Relaxed point defects in PbMoO4 (I41/a)

Each is one defect in a periodic cell, named by the atoms that it adds and removes. Nearby atoms may have rearranged, and its site needn't be the most stable one. Unless it was free, the lattice is the bulk crystal's, which may come from another functional.

Pb in place of one Mo atom (Mo9O40Pb11, charge -4), loosely relaxed in r2SCAN:
60
Lattice="8.1821 2.7274 -6.0332 -2.7274 8.1821 -6.0332 8.1821 2.7274 6.0332" pbc="T T T"
O 6.156 8.224 -9.619
O 7.277 11.036 -8.791
O 3.445 8.112 -8.512
Pb 5.396 9.665 -7.63
Mo 8.061 6.685 -7.206
O 9.208 11.507 -6.878
O 4.025 6.097 -6.57
O 1.444 7.528 -6.569
O 6.936 7.895 -6.42
O 9.427 5.902 -6.301
O 12.402 13.179 -6.297
O 6.784 5.432 -5.906
O -1.312 8.206 -5.906
O 3.882 8.848 -5.603
O 9.475 8.883 -5.509
O 12.335 10.183 -5.508
O 6.846 10.375 -5.387
Pb -0.073 6.764 -4.65
Pb 5.533 6.876 -4.653
Mo 2.765 4.045 -4.52
Pb 8.186 4.089 -4.528
Mo 8.139 9.513 -4.536
Mo 2.697 9.586 -4.524
Pb 10.967 6.741 -4.401
Pb 10.851 12.348 -4.399
O 3.373 5.396 -3.55
O 7.473 8.16 -3.577
O 2.077 8.257 -3.538
O 8.877 10.693 -3.456
O 12.955 8.406 -3.44
O 9.516 5.503 -3.157
O 6.835 2.69 -3.138
O 4.369 2.864 -2.654
O 6.371 5.331 -2.749
O 11.976 5.345 -2.617
O 10.198 8.258 -2.487
O 6.203 10.794 -2.435
O 0.772 5.133 -2.152
O 4.691 8.507 -2.165
Mo 5.587 3.967 -1.847
Mo 10.775 4.213 -1.836
Pb 8.247 6.701 -1.607
Pb 2.735 6.794 -1.508
Mo 10.917 9.543 -1.51
Pb 2.609 1.302 -1.418
Pb 13.754 6.88 -1.418
Mo 5.58 9.677 -1.18
O 4.404 4.863 -0.875
O 6.676 3.335 -0.574
O 9.646 4.832 -0.591
O 6.685 8.468 -0.372
O 9.774 7.502 0.421
O 4.06 2.064 0.563
O 12.308 6.11 0.561
O 6.792 5.99 0.653
Pb 8.181 4.091 1.506
Mo 5.499 6.855 1.502
O 6.278 2.699 2.365
O 10.076 5.482 2.359
O 7.436 5.583 3.597

Pb in place of one Mo atom (Mo9O40Pb11, charge -2), loosely relaxed in r2SCAN:
60
Lattice="8.1821 2.7274 -6.0332 -2.7274 8.1821 -6.0332 8.1821 2.7274 6.0332" pbc="T T T"
O 6.197 8.196 -9.616
O 7.305 11.003 -8.712
O 3.447 8.116 -8.514
Pb 5.406 9.615 -7.653
Mo 8.145 6.747 -7.335
O 9.278 11.475 -6.749
O 4.025 6.098 -6.57
O 1.432 7.535 -6.576
O 6.883 7.712 -6.511
O 12.368 13.156 -6.364
O 6.842 5.201 -5.687
O -1.413 8.421 -5.696
O 3.888 8.842 -5.555
O 9.426 8.808 -5.56
O 12.403 10.275 -5.552
O 6.835 10.319 -5.431
Pb -0.05 6.812 -4.594
Pb 5.509 6.82 -4.591
Mo 2.762 4.046 -4.511
Pb 8.176 4.088 -4.529
Pb 10.91 6.759 -4.463
Mo 8.141 9.509 -4.549
Mo 2.691 9.59 -4.51
Pb 10.905 12.323 -4.459
O 7.449 8.177 -3.586
O 3.467 5.33 -3.502
O 2.003 8.309 -3.489
O 12.932 8.389 -3.486
O 8.889 10.705 -3.502
O 7.056 2.774 -3.354
O 9.286 5.426 -3.375
O 6.333 5.364 -2.678
O 4.558 2.778 -2.545
O 11.793 5.394 -2.539
O 10.191 8.247 -2.481
O 6.19 10.818 -2.411
O 0.799 5.195 -2.302
O 4.67 8.461 -2.281
Mo 5.536 4.043 -1.734
Mo 10.832 4.127 -1.719
Pb 8.223 6.75 -1.625
Pb 2.738 6.817 -1.509
Mo 10.912 9.543 -1.511
Pb 2.66 1.318 -1.403
Pb 13.703 6.862 -1.397
Mo 5.506 9.637 -1.283
O 4.356 4.876 -0.737
O 6.71 3.348 -0.605
O 9.642 4.825 -0.609
O 6.775 8.658 -0.479
O 1.268 3.21 -0.347
O 9.751 7.523 0.476
O 4.076 2.093 0.567
O 6.803 6.041 0.614
O 12.276 6.073 0.562
Pb 8.182 4.091 1.506
Mo 5.5 6.854 1.5
O 6.227 2.718 2.403
O 10.131 5.472 2.411
O 7.439 5.568 3.617

Pb in place of one Mo atom (Mo9O40Pb11, charge -3, atomic moments summing to 0.9 μB), loosely relaxed in r2SCAN:
60
Lattice="8.1821 2.7274 -6.0332 -2.7274 8.1821 -6.0332 8.1821 2.7274 6.0332" pbc="T T T"
O 6.172 8.222 -9.631
O 7.351 11.008 -8.712
O 3.449 8.113 -8.513
Pb 5.411 9.659 -7.658
Mo 8.109 6.758 -7.304
O 9.291 11.496 -6.77
O 4.02 6.094 -6.57
O 1.436 7.538 -6.574
O 6.889 7.807 -6.506
O 12.37 13.105 -6.373
O 6.814 5.32 -5.785
O -1.361 8.314 -5.789
O 3.891 8.849 -5.601
O 9.447 8.858 -5.531
O 12.373 10.219 -5.526
O 6.848 10.339 -5.406
Pb -0.06 6.806 -4.627
Pb 5.517 6.831 -4.626
Mo 2.755 4.05 -4.532
Pb 8.184 4.093 -4.529
Mo 8.146 9.516 -4.525
Mo 2.701 9.586 -4.535
Pb 10.924 6.757 -4.427
Pb 10.897 12.334 -4.425
O 7.47 8.152 -3.593
O 3.406 5.355 -3.528
O 2.054 8.287 -3.521
O 8.883 10.705 -3.46
O 12.946 8.391 -3.441
O 6.949 2.734 -3.261
O 9.409 5.465 -3.274
O 6.288 5.36 -2.679
O 4.462 2.801 -2.552
O 11.892 5.38 -2.546
O 10.189 8.253 -2.478
O 6.191 10.774 -2.442
O 0.77 5.204 -2.272
O 4.682 8.434 -2.269
Mo 5.518 4.015 -1.752
Mo 10.851 4.16 -1.741
Pb 8.225 6.705 -1.627
Pb 2.734 6.815 -1.508
Mo 10.912 9.545 -1.509
Pb 2.614 1.317 -1.397
Pb 13.747 6.864 -1.392
Mo 5.529 9.608 -1.272
O 4.344 4.867 -0.757
O 6.675 3.349 -0.577
O 9.675 4.826 -0.584
O 6.745 8.559 -0.469
O 1.264 3.253 -0.337
O 9.752 7.51 0.431
O 4.058 2.076 0.571
O 6.792 6.023 0.639
O 12.304 6.095 0.575
Pb 8.184 4.091 1.505
Mo 5.495 6.848 1.518
O 6.249 2.706 2.377
O 10.111 5.482 2.384
O 7.439 5.596 3.597

Pb in place of one Mo atom (Mo9O40Pb11, charge -1, atomic moments summing to 0.9 μB), loosely relaxed in r2SCAN:
60
Lattice="8.1821 2.7274 -6.0332 -2.7274 8.1821 -6.0332 8.1821 2.7274 6.0332" pbc="T T T"
O 6.215 8.172 -9.615
O 7.372 11.036 -8.691
O 3.466 8.101 -8.504
Pb 5.424 9.628 -7.638
Mo 8.141 6.764 -7.405
O 9.316 11.522 -6.709
O 4.051 6.056 -6.575
O 1.469 7.547 -6.548
O 6.89 7.66 -6.517
O 12.34 13.097 -6.465
O 6.718 5.086 -5.659
O -1.376 8.459 -5.683
O 3.94 8.827 -5.505
O 9.437 8.83 -5.545
O 12.405 10.239 -5.524
O 6.865 10.316 -5.434
Mo 2.752 4.069 -4.558
Pb -0.061 6.841 -4.615
Pb 5.488 6.808 -4.588
Pb 8.197 4.09 -4.52
Pb 10.909 6.8 -4.476
Mo 8.154 9.517 -4.524
Mo 2.714 9.597 -4.496
Pb 10.931 12.328 -4.455
O 3.447 5.36 -3.555
O 7.441 8.168 -3.59
O 1.987 8.341 -3.482
O 12.951 8.336 -3.453
O 8.899 10.724 -3.482
O 7.105 2.742 -3.371
O 9.277 5.456 -3.377
O 6.292 5.382 -2.611
O 4.573 2.801 -2.536
O 11.788 5.49 -2.472
O 10.177 8.275 -2.487
O 0.776 5.229 -2.367
O 4.691 8.38 -2.371
O 6.203 10.785 -2.45
Mo 5.502 4.057 -1.674
Mo 10.863 4.154 -1.677
Pb 8.208 6.756 -1.618
Pb 2.726 6.811 -1.507
Mo 10.925 9.536 -1.501
Pb 2.674 1.329 -1.414
Pb 13.69 6.833 -1.397
Mo 5.488 9.584 -1.369
O 4.289 4.864 -0.69
O 6.686 3.334 -0.57
O 9.628 4.816 -0.594
O 6.763 8.668 -0.505
O 1.221 3.242 -0.372
O 9.714 7.538 0.443
O 12.263 6.075 0.515
O 4.117 2.104 0.568
O 6.797 6.04 0.599
Pb 8.186 4.087 1.507
Mo 5.504 6.825 1.524
O 10.141 5.511 2.398
O 6.216 2.726 2.465
O 7.413 5.526 3.607

Mo in place of one O atom (Mo11O39Pb10, charge +2), loosely relaxed in r2SCAN:
60
Lattice="8.1821 2.7274 -6.0332 -2.7274 8.1821 -6.0332 8.1821 2.7274 6.0332" pbc="T T T"
O 6.238 8.109 -9.598
O 3.547 8.117 -8.523
O 7.523 10.97 -8.406
Pb 5.604 9.484 -7.564
Mo 8.182 6.766 -7.523
O 4.116 6.056 -6.583
O 6.894 7.627 -6.578
O 9.673 11.535 -6.633
O 1.586 7.68 -6.483
O 12.808 13.348 -6.27
O 7.071 4.994 -5.616
O 9.494 8.927 -5.603
O 7.015 10.459 -5.596
O 12.376 10.3 -5.535
O 4.034 8.737 -5.369
Mo 8.224 3.776 -4.787
Mo 2.656 3.941 -4.653
Pb 0.041 6.607 -4.669
Mo 2.745 9.702 -4.689
Pb 5.656 6.684 -4.641
Pb 10.862 7.198 -4.616
Mo 8.212 9.642 -4.582
Pb 10.913 12.191 -4.512
Mo 10.673 4.093 -3.818
O 3.533 5.138 -3.741
O 9.078 5.178 -3.703
O 7.458 8.338 -3.674
O 1.759 8.567 -3.659
O 7.617 2.697 -3.587
O 12.917 8.282 -3.564
O 8.991 10.889 -3.572
O 6.255 10.797 -2.574
O 4.571 2.743 -2.539
O 0.744 5.259 -2.507
O 11.464 5.532 -2.493
O 10.151 8.404 -2.446
O 6.33 5.057 -2.301
O 4.617 8.466 -2.255
Pb 8.197 6.722 -1.59
Pb 2.693 6.929 -1.606
Pb 2.687 1.353 -1.531
Mo 5.272 3.959 -1.454
Pb 13.647 6.901 -1.489
Mo 10.983 9.604 -1.467
Mo 5.596 9.633 -1.424
Mo 10.96 4.215 -1.268
O 3.976 4.88 -0.671
O 6.942 8.771 -0.632
O 1.319 3.335 -0.547
O 9.464 4.844 -0.514
O 6.116 2.984 -0.187
O 11.953 5.791 0.268
O 9.592 7.517 0.427
O 6.726 6.08 0.485
O 3.694 2.1 0.729
Pb 8.143 4.12 1.528
Mo 5.476 6.834 1.488
O 10.056 5.447 2.421
O 6.151 2.628 2.493
O 7.416 5.505 3.54

Mo in place of one O atom (Mo11O39Pb10, charge +4), loosely relaxed in r2SCAN:
60
Lattice="8.1821 2.7274 -6.0332 -2.7274 8.1821 -6.0332 8.1821 2.7274 6.0332" pbc="T T T"
O 6.284 8.118 -9.691
O 3.586 8.093 -8.597
O 7.644 10.884 -8.306
Mo 8.13 6.789 -7.613
Pb 5.603 9.483 -7.515
O 4.043 6.038 -6.606
O 6.838 7.565 -6.633
O 1.616 7.682 -6.527
O 9.657 11.552 -6.517
O 13.438 13.46 -6.115
O 9.424 8.904 -5.583
O 12.328 10.295 -5.516
O 6.991 10.442 -5.542
O 6.845 4.906 -5.394
O 4.126 8.803 -5.432
Mo 8.068 3.875 -4.671
Pb 10.775 7.101 -4.658
Mo 2.837 9.767 -4.726
Pb 0.025 6.494 -4.613
Pb 5.437 6.797 -4.616
Mo 8.19 9.636 -4.529
Pb 10.909 12.158 -4.425
O 9.278 4.967 -3.778
O 3.516 5.135 -3.797
Mo 10.958 3.881 -3.673
O 7.411 8.319 -3.653
O 12.848 8.251 -3.558
O 1.964 8.583 -3.612
O 9.041 10.883 -3.531
O 7.437 2.885 -3.421
O 6.373 10.776 -2.694
O 0.743 5.286 -2.601
O 4.573 2.746 -2.517
O 11.563 5.471 -2.54
O 10.106 8.361 -2.469
O 6.225 5.169 -2.334
O 4.638 8.548 -2.157
Pb 2.752 1.412 -1.642
Pb 8.179 6.724 -1.629
Pb 13.497 6.925 -1.64
Mo 5.264 4.005 -1.46
Pb 2.691 6.976 -1.51
Mo 10.954 9.597 -1.539
Mo 5.783 9.656 -1.484
Mo 10.982 4.247 -1.193
O 3.927 4.838 -0.665
O 7.12 8.773 -0.724
O 1.147 3.264 -0.559
O 9.399 4.808 -0.578
O 6.17 3.048 -0.21
O 11.791 5.849 0.159
O 6.597 6.063 0.421
O 9.376 7.515 0.538
O 3.773 2.054 0.773
Mo 10.766 6.696 1.366
Pb 8.129 4.125 1.46
Mo 5.423 6.811 1.488
O 10.103 5.444 2.435
O 6.238 2.701 2.451
O 7.342 5.538 3.474

Mo in place of one O atom (Mo11O39Pb10, charge +8), loosely relaxed in r2SCAN:
60
Lattice="8.1821 2.7274 -6.0332 -2.7274 8.1821 -6.0332 8.1821 2.7274 6.0332" pbc="T T T"
O 6.256 8.042 -9.605
O 3.603 8.076 -8.615
O 7.488 11.054 -8.548
Pb 5.497 9.288 -7.704
Mo 8.139 6.833 -7.521
Mo 2.824 7.031 -7.398
O 4.162 6.18 -6.604
O 9.479 11.897 -6.597
O 12.849 13.289 -6.574
O 6.908 7.643 -6.542
O 1.993 8.2 -6.277
O 7.081 10.568 -5.695
O 12.402 10.408 -5.592
O 6.963 4.878 -5.425
O 4.467 8.761 -5.305
O 9.45 9.2 -5.33
Mo 7.857 3.455 -5.128
Mo 3.06 9.7 -5.002
O 9.649 3.736 -4.932
Pb 10.727 7.335 -4.602
Pb 0.038 6.383 -4.525
Pb 5.536 6.652 -4.455
Mo 2.733 4.116 -4.441
Pb 10.734 12.12 -4.407
Mo 8.106 9.679 -4.319
Mo 11.221 4.108 -3.829
O 7.273 2.686 -3.718
O 12.82 8.25 -3.664
O 1.821 8.603 -3.668
O 7.521 8.219 -3.576
O 3.453 5.399 -3.448
O 8.886 10.892 -3.302
O 6.286 10.507 -2.981
O 0.707 5.326 -2.551
O 11.113 5.325 -2.61
O 4.438 2.839 -2.478
O 4.753 8.12 -2.427
O 6.278 5.046 -2.321
O 10.014 8.582 -2.189
Mo 5.639 9.442 -1.742
Pb 2.588 1.559 -1.583
Pb 2.752 6.864 -1.601
Pb 13.389 6.964 -1.605
Pb 8.327 6.824 -1.476
Mo 5.241 4.018 -1.431
Mo 10.523 3.613 -0.856
O 6.967 8.839 -0.788
O 4.014 4.959 -0.556
O 1.264 3.503 -0.476
O 9.607 4.998 -0.355
O 6.179 2.852 -0.284
O 6.704 6.125 0.453
O 9.676 7.619 0.521
O 12.226 6.202 0.656
O 3.738 2.301 0.817
Mo 5.406 6.836 1.431
Pb 8.059 4.364 1.673
O 6.189 2.451 2.409
O 10.072 5.515 2.502
O 7.365 5.437 3.7

Mo in place of one O atom (Mo11O39Pb10, charge -2), loosely relaxed in r2SCAN:
60
Lattice="8.1821 2.7274 -6.0332 -2.7274 8.1821 -6.0332 8.1821 2.7274 6.0332" pbc="T T T"
O 6.133 8.106 -9.578
O 3.448 8.067 -8.466
O 7.348 10.966 -8.37
Pb 5.427 9.578 -7.598
Mo 8.174 6.875 -7.39
O 12.204 12.953 -6.701
O 4.111 5.994 -6.555
O 1.396 7.43 -6.495
O 6.838 7.745 -6.544
O 9.472 11.345 -6.445
O 7.103 5.089 -5.618
O 3.665 8.62 -5.648
O 9.356 8.756 -5.632
O 6.869 10.513 -5.59
O 12.325 10.241 -5.517
Mo 8.298 4.068 -4.68
Mo 8.133 9.617 -4.655
Mo 2.816 4.029 -4.616
Pb -0.035 6.637 -4.646
Pb 5.497 6.777 -4.607
Pb 10.952 7.095 -4.647
Mo 2.598 9.544 -4.532
Pb 10.903 12.201 -4.497
O 7.63 2.636 -3.891
Mo 11.011 3.984 -3.775
O 7.389 8.366 -3.65
O 9.297 5.223 -3.55
O 3.556 5.317 -3.622
O 13.04 8.21 -3.619
O 8.951 10.758 -3.631
O 1.85 8.302 -3.327
O 4.837 2.925 -2.666
O 4.662 8.156 -2.563
O 6.036 10.77 -2.634
O 6.357 5.402 -2.547
O 10.248 8.302 -2.458
O 0.756 5.35 -2.388
O 11.816 5.35 -2.31
Mo 5.504 4.145 -1.607
Pb 2.678 6.817 -1.597
Pb 8.321 6.78 -1.621
Mo 5.33 9.512 -1.626
Pb 13.655 6.794 -1.504
Mo 10.945 9.533 -1.395
Mo 10.907 4.084 -1.256
Pb 2.193 1.1 -0.82
O 6.702 3.346 -0.571
O 4.227 4.888 -0.616
O 6.642 8.945 -0.572
O 9.521 4.98 -0.503
O 1.322 3.412 -0.403
O 9.856 7.548 0.337
O 12.244 5.876 0.451
O 6.814 6.214 0.451
O 3.881 2.333 0.688
Pb 8.194 4.195 1.502
Mo 5.483 6.83 1.455
O 6.177 2.602 2.412
O 10.116 5.581 2.37
O 7.506 5.633 3.624

Mo in place of one O atom (Mo11O39Pb10, charge -4), loosely relaxed in r2SCAN:
60
Lattice="8.1821 2.7274 -6.0332 -2.7274 8.1821 -6.0332 8.1821 2.7274 6.0332" pbc="T T T"
O 5.979 7.976 -9.663
O 7.154 11.128 -8.653
O 3.352 8.201 -8.39
Pb 5.391 9.579 -7.676
Mo 8.275 6.878 -7.559
O 11.991 12.874 -6.764
O 9.238 11.515 -6.719
O 4.125 6.037 -6.607
O 6.964 7.41 -6.481
O 1.317 7.53 -6.429
O 7.844 4.492 -5.749
O 3.87 8.457 -5.583
O 9.3 8.79 -5.639
O 6.731 10.297 -5.481
O 12.099 10.187 -5.436
Pb -0.284 6.309 -4.863
Pb 5.498 6.785 -4.581
Mo 8.095 9.572 -4.589
Mo 2.95 4.128 -4.49
Pb 11.042 12.356 -4.473
Pb 10.889 6.604 -4.392
Mo 8.673 4.022 -4.265
Mo 0.267 8.991 -4.271
Mo 2.944 9.374 -4.308
O 7.527 2.606 -3.671
O 8.855 10.83 -3.645
O 12.868 8.145 -3.5
O 7.379 8.312 -3.549
O 3.53 5.445 -3.43
O 8.797 5.606 -3.335
O 1.918 8.171 -3.295
O 4.558 8.432 -3.073
O 4.694 2.963 -2.458
O 0.599 5.557 -2.51
O 10.166 8.426 -2.414
O 6.144 11.036 -2.4
O 6.197 5.474 -2.327
O 11.777 5.811 -2.188
Mo 5.119 9.675 -1.834
Mo 10.867 4.288 -1.676
Pb 2.577 6.76 -1.45
Pb 8.121 6.913 -1.523
Mo 5.49 4.133 -1.396
Pb 13.73 6.934 -1.44
Mo 10.904 9.607 -1.335
Pb 2.598 1.316 -1.239
O 1.58 3.55 -0.767
O 6.208 8.749 -0.796
O 9.486 4.956 -0.686
O 6.841 3.264 -0.589
O 4.273 4.862 -0.315
O 10.018 7.613 0.421
O 6.667 6.023 0.499
O 4.319 2.039 0.613
O 12.535 6.149 0.68
Pb 8.282 4.198 1.422
Mo 5.275 6.663 1.435
O 10.224 5.582 2.363
O 6.367 2.667 2.555
O 7.585 5.646 3.453

Mo in place of one O atom (Mo11O39Pb10, charge +3, atomic moments summing to 0.9 μB), loosely relaxed in r2SCAN:
60
Lattice="8.1821 2.7274 -6.0332 -2.7274 8.1821 -6.0332 8.1821 2.7274 6.0332" pbc="T T T"
O 6.238 8.114 -9.656
O 3.568 8.068 -8.592
O 7.612 10.916 -8.302
Mo 8.14 6.801 -7.604
Pb 5.618 9.518 -7.525
O 4.039 6.022 -6.603
O 6.847 7.584 -6.628
O 1.598 7.676 -6.529
O 9.687 11.518 -6.531
O 13.23 13.404 -6.153
O 9.415 8.898 -5.576
O 6.875 4.935 -5.466
O 12.316 10.276 -5.507
O 6.979 10.438 -5.528
O 4.107 8.798 -5.444
Mo 8.032 3.838 -4.697
Mo 2.627 3.957 -4.658
Pb 10.792 7.1 -4.665
Mo 2.828 9.767 -4.721
Pb 0.018 6.534 -4.637
Pb 5.449 6.773 -4.645
Mo 8.182 9.629 -4.522
Pb 10.908 12.145 -4.431
O 9.252 4.97 -3.832
O 3.545 5.146 -3.783
Mo 10.912 3.938 -3.664
O 12.858 8.233 -3.552
O 7.403 8.318 -3.638
O 1.937 8.586 -3.641
O 9.023 10.877 -3.523
O 7.44 2.828 -3.428
O 6.339 10.788 -2.671
O 0.747 5.304 -2.573
O 4.572 2.734 -2.499
O 11.608 5.512 -2.494
O 10.094 8.355 -2.471
O 6.244 5.158 -2.351
O 4.613 8.525 -2.191
Pb 2.734 1.405 -1.596
Pb 8.188 6.726 -1.608
Pb 13.525 6.896 -1.635
Mo 5.283 4.001 -1.465
Pb 2.682 6.961 -1.534
Mo 5.725 9.649 -1.482
Mo 10.945 9.58 -1.53
Mo 11.019 4.257 -1.183
O 3.958 4.849 -0.659
O 7.07 8.774 -0.729
O 1.192 3.299 -0.572
O 9.431 4.824 -0.575
O 6.205 3.067 -0.218
O 11.864 5.806 0.208
O 6.622 6.088 0.442
O 9.482 7.499 0.485
O 3.794 2.112 0.768
Pb 8.14 4.14 1.475
Mo 5.419 6.811 1.505
O 10.103 5.452 2.448
O 6.248 2.706 2.456
O 7.368 5.553 3.464

Mo in place of one O atom (Mo11O39Pb10, charge +1, atomic moments summing to 0.9 μB), loosely relaxed in r2SCAN:
60
Lattice="8.1821 2.7274 -6.0332 -2.7274 8.1821 -6.0332 8.1821 2.7274 6.0332" pbc="T T T"
O 6.218 8.099 -9.586
O 3.538 8.086 -8.533
O 7.539 10.954 -8.326
Pb 5.623 9.532 -7.569
Mo 8.172 6.781 -7.525
O 4.088 6.043 -6.578
O 6.888 7.646 -6.581
O 9.695 11.508 -6.606
O 1.548 7.666 -6.51
O 12.726 13.319 -6.3
O 7.055 5.012 -5.63
O 9.457 8.901 -5.602
O 12.356 10.302 -5.524
O 6.977 10.451 -5.543
O 4.027 8.749 -5.424
Mo 8.201 3.787 -4.806
Mo 2.664 3.947 -4.662
Pb 0.017 6.662 -4.697
Pb 5.636 6.678 -4.659
Mo 2.767 9.722 -4.694
Pb 10.831 7.133 -4.625
Mo 8.198 9.624 -4.562
Pb 10.925 12.185 -4.501
O 9.124 5.169 -3.791
Mo 10.744 4.046 -3.71
O 3.564 5.132 -3.75
O 7.45 8.314 -3.65
O 1.808 8.551 -3.677
O 7.625 2.65 -3.626
O 12.91 8.267 -3.569
O 8.986 10.853 -3.548
O 6.236 10.811 -2.564
O 4.597 2.737 -2.506
O 0.738 5.277 -2.498
O 11.552 5.558 -2.469
O 10.147 8.376 -2.452
O 6.322 5.091 -2.332
O 4.603 8.451 -2.273
Pb 8.191 6.717 -1.599
Pb 2.669 6.941 -1.601
Mo 5.292 3.978 -1.454
Pb 13.632 6.873 -1.532
Mo 10.965 9.586 -1.474
Pb 2.676 1.341 -1.439
Mo 5.561 9.637 -1.434
Mo 11 4.257 -1.226
O 3.986 4.878 -0.665
O 1.318 3.334 -0.56
O 6.913 8.782 -0.637
O 9.45 4.857 -0.529
O 6.187 3.044 -0.194
O 11.953 5.766 0.257
O 9.622 7.528 0.41
O 6.709 6.094 0.478
O 3.75 2.128 0.737
Pb 8.146 4.131 1.523
Mo 5.46 6.832 1.495
O 10.06 5.473 2.422
O 6.189 2.66 2.495
O 7.408 5.534 3.526

Mo in place of one O atom (Mo11O39Pb10, charge +5, atomic moments summing to 0.9 μB), loosely relaxed in r2SCAN:
60
Lattice="8.1821 2.7274 -6.0332 -2.7274 8.1821 -6.0332 8.1821 2.7274 6.0332" pbc="T T T"
O 6.275 8.128 -9.665
O 3.605 8.048 -8.592
O 7.726 10.914 -8.296
Mo 8.093 6.843 -7.627
Pb 5.609 9.506 -7.527
O 3.951 6.032 -6.552
O 6.799 7.602 -6.646
O 1.558 7.698 -6.547
O 9.635 11.527 -6.433
O 4.163 8.848 -5.522
O 9.435 8.908 -5.524
O 12.332 10.368 -5.523
O 7 10.45 -5.517
O 6.74 4.989 -5.241
Mo 7.863 3.73 -4.899
Mo 2.617 3.984 -4.655
Mo 2.98 9.888 -4.748
Pb 0.052 6.453 -4.567
Pb 10.718 7.071 -4.633
O 9.548 4.279 -4.484
Pb 5.35 6.872 -4.537
Mo 8.174 9.635 -4.488
Pb 10.852 12.11 -4.35
O 3.526 5.149 -3.757
Mo 11.237 3.862 -3.576
O 12.793 8.245 -3.617
O 7.392 8.304 -3.632
O 2.109 8.612 -3.609
O 7.341 2.854 -3.529
O 9.014 10.858 -3.449
O 6.394 10.73 -2.727
O 0.766 5.344 -2.579
O 11.658 5.482 -2.516
O 4.607 2.728 -2.354
O 10.08 8.329 -2.445
O 6.173 5.178 -2.295
O 4.716 8.402 -2.344
Pb 13.487 7.015 -1.666
Pb 2.765 1.401 -1.565
Pb 8.132 6.775 -1.571
Mo 5.7 9.605 -1.595
Pb 2.652 6.91 -1.46
Mo 10.911 9.59 -1.528
Mo 5.261 4.045 -1.36
Mo 11.03 4.278 -1.132
O 7.001 8.833 -0.689
O 1.08 3.312 -0.571
O 9.4 4.821 -0.64
O 3.898 4.875 -0.583
O 15.788 5.286 -0.313
O 6.271 3.166 -0.104
O 11.818 5.86 0.166
O 6.574 6.115 0.42
O 9.36 7.472 0.562
O 3.932 2.146 0.805
Pb 8.185 4.206 1.472
Mo 5.392 6.845 1.494
O 6.395 2.701 2.538
O 10.183 5.45 2.451
O 7.321 5.591 3.444

Mo in place of one O atom (Mo11O39Pb10, charge +7, atomic moments summing to 0.9 μB), loosely relaxed in r2SCAN:
60
Lattice="8.1821 2.7274 -6.0332 -2.7274 8.1821 -6.0332 8.1821 2.7274 6.0332" pbc="T T T"
O 6.203 8.062 -9.589
O 3.478 8.141 -8.5
O 7.55 11.083 -8.525
Pb 5.365 9.28 -7.668
Mo 8.104 6.876 -7.557
Mo 7.806 11.661 -6.823
O 4.011 6.101 -6.578
O 6.826 7.644 -6.584
O 9.489 11.835 -6.569
O 1.535 7.694 -6.418
O 12.389 10.417 -5.573
O 7.046 10.495 -5.595
O 6.885 4.894 -5.395
O 4.212 8.753 -5.413
O 9.39 9.134 -5.359
Mo 7.873 3.524 -5.103
O 9.629 3.92 -4.903
Mo 3.041 9.877 -4.792
Pb 10.771 7.311 -4.698
Pb 0.086 6.454 -4.614
Mo 2.74 4.116 -4.484
Pb 5.432 6.725 -4.535
Pb 10.764 12.131 -4.37
Mo 8.127 9.62 -4.256
Mo 11.22 4.196 -3.771
O 7.313 2.688 -3.716
O 1.939 8.655 -3.707
O 12.816 8.283 -3.646
O 3.438 5.425 -3.505
O 7.481 8.165 -3.545
O 8.958 10.832 -3.271
O 6.395 10.502 -2.927
O 11.205 5.509 -2.696
O 0.694 5.368 -2.564
O 4.566 2.791 -2.38
O 4.728 8.184 -2.435
O 10.054 8.388 -2.426
O 6.341 5.051 -2.327
Pb 2.747 6.876 -1.653
Mo 5.672 9.453 -1.722
Pb 13.388 7.004 -1.576
Pb 2.673 1.55 -1.531
Pb 8.297 6.736 -1.51
Mo 5.329 4.04 -1.377
Mo 10.86 9.616 -1.445
O 6.954 8.761 -0.762
O 4.058 5.016 -0.609
O 1.21 3.512 -0.519
O 4.761 10.611 -0.524
O 9.672 4.929 -0.414
O 6.294 3.061 -0.122
O 6.722 6.118 0.466
O 9.619 7.551 0.498
O 12.239 6.175 0.639
O 3.938 2.238 0.7
Mo 5.414 6.85 1.434
Pb 8.101 4.394 1.673
O 10.163 5.53 2.512
O 6.411 2.597 2.557
O 7.352 5.49 3.64

Mo in place of one O atom (Mo11O39Pb10, charge -1, atomic moments summing to 0.8 μB), loosely relaxed in r2SCAN:
60
Lattice="8.1821 2.7274 -6.0332 -2.7274 8.1821 -6.0332 8.1821 2.7274 6.0332" pbc="T T T"
O 6.125 8.087 -9.579
O 3.433 8.061 -8.446
O 7.371 10.954 -8.363
Pb 5.44 9.567 -7.586
Mo 8.183 6.853 -7.423
O 12.262 12.979 -6.673
O 6.859 7.712 -6.552
O 4.044 6.003 -6.517
O 1.311 7.546 -6.495
O 9.494 11.378 -6.442
O 7.18 5.032 -5.666
O 3.659 8.599 -5.649
O 9.371 8.765 -5.642
O 6.892 10.513 -5.612
O 12.314 10.233 -5.51
Mo 8.359 4.033 -4.698
Mo 8.144 9.62 -4.663
Mo 2.773 4.05 -4.607
Pb -0.097 6.606 -4.646
Pb 5.516 6.754 -4.598
Pb 10.941 7.104 -4.644
Mo 2.612 9.546 -4.537
Pb 10.907 12.212 -4.509
O 7.669 2.655 -3.851
Mo 11.023 3.989 -3.766
O 7.389 8.372 -3.669
O 3.548 5.298 -3.604
O 13.018 8.198 -3.621
O 8.955 10.771 -3.635
O 9.292 5.198 -3.539
O 1.849 8.31 -3.34
O 4.817 2.881 -2.613
O 6.351 5.363 -2.555
O 4.669 8.205 -2.584
O 6.101 10.805 -2.586
O 0.741 5.341 -2.429
O 10.213 8.344 -2.399
O 11.783 5.354 -2.321
Mo 5.496 4.125 -1.588
Pb 2.687 6.823 -1.597
Pb 8.295 6.759 -1.625
Mo 5.367 9.523 -1.618
Pb 13.631 6.801 -1.502
Mo 10.899 9.581 -1.35
Mo 10.9 4.08 -1.245
Pb 2.389 1.213 -1.055
O 4.221 4.883 -0.604
O 6.646 8.858 -0.581
O 6.686 3.328 -0.542
O 1.353 3.402 -0.45
O 9.525 4.992 -0.487
O 12.197 5.913 0.45
O 9.751 7.603 0.414
O 6.807 6.185 0.456
O 3.87 2.304 0.669
Pb 8.184 4.181 1.49
Mo 5.473 6.81 1.452
O 6.184 2.592 2.424
O 10.126 5.579 2.397
O 7.492 5.621 3.599
